Relaxed crystal structures

DyCrO4 (I41/amd), relaxed in PBE:
{"group": "I4_1/amd", "origin": 2, "cell": {"a": 7.176, "c": 6.267}, "sites": [["Dy", "4a", 0, 0.75, 0.125], ["Cr", "4b", 0, 0.25, 0.375], ["O", "16h", 0, 0.0674, 0.201]]}

DyCrO3 (Pnma), relaxed in PBE:
{"group": "Pnma", "cell": {"a": 5.567, "b": 7.574, "c": 5.255}, "sites": [["Dy", "4c", 0.0694, 0.25, 0.9809], ["Cr", "4b", 0, 0, 0.5], ["O", "4c", 0.465, 0.25, 0.1067], ["O", "8d", 0.3012, 0.0542, 0.6934]]}

MgCr2O4 (Fd-3m), relaxed in PBE:
{"group": "Fd-3m", "origin": 2, "cell": {"a": 8.388}, "sites": [["Mg", "8a", 0.125, 0.125, 0.125], ["Cr", "16d", 0.5, 0.5, 0.5], ["O", "32e", 0.2611, 0.2611, 0.2611]]}

Al3CrO6 (R-3), relaxed in PBE:
{"group": "R-3", "cell": {"a": 4.837, "c": 26.716}, "sites": [["Cr", "6c", 0, 0, 0.3269], ["Al", "6c", 0, 0, 0.0762], ["Al", "6c", 0, 0, 0.1764], ["Al", "6c", 0, 0, 0.4275], ["O", "18f", 0.6938, 0.0001, 0.1258], ["O", "18f", 0.311, 0.0087, 0.3776]]}

BeCr2O4 (Fd-3m), relaxed in PBE:
{"group": "Fd-3m", "origin": 2, "cell": {"a": 7.92}, "sites": [["Be", "8a", 0.125, 0.125, 0.125], ["Cr", "16d", 0.5, 0.5, 0.5], ["O", "32e", 0.2487, 0.2487, 0.2487]]}

Al3CrO6 (R32), relaxed in PBE:
{"group": "R32", "cell": {"a": 4.865, "c": 26.433}, "sites": [["Cr", "6c", 0, 0, 0.0489], ["Al", "6c", 0, 0, 0.1979], ["Al", "6c", 0, 0, 0.299], ["Al", "6c", 0, 0, 0.4493], ["O", "9d", 0.6796, 0, 0], ["O", "18f", 0.2958, -0.0099, 0.2492], ["O", "9e", 0.6941, 0, 0.5]]}

AlCr(BO3)2 (R-3), relaxed in PBE:
{"group": "R-3", "cell": {"a": 4.558, "c": 14.185}, "sites": [["Cr", "3a", 0, 0, 0], ["Al", "3b", 0, 0, 0.5], ["B", "6c", 0, 0, 0.2479], ["O", "18f", 0.2992, -0.0093, 0.2478]]}
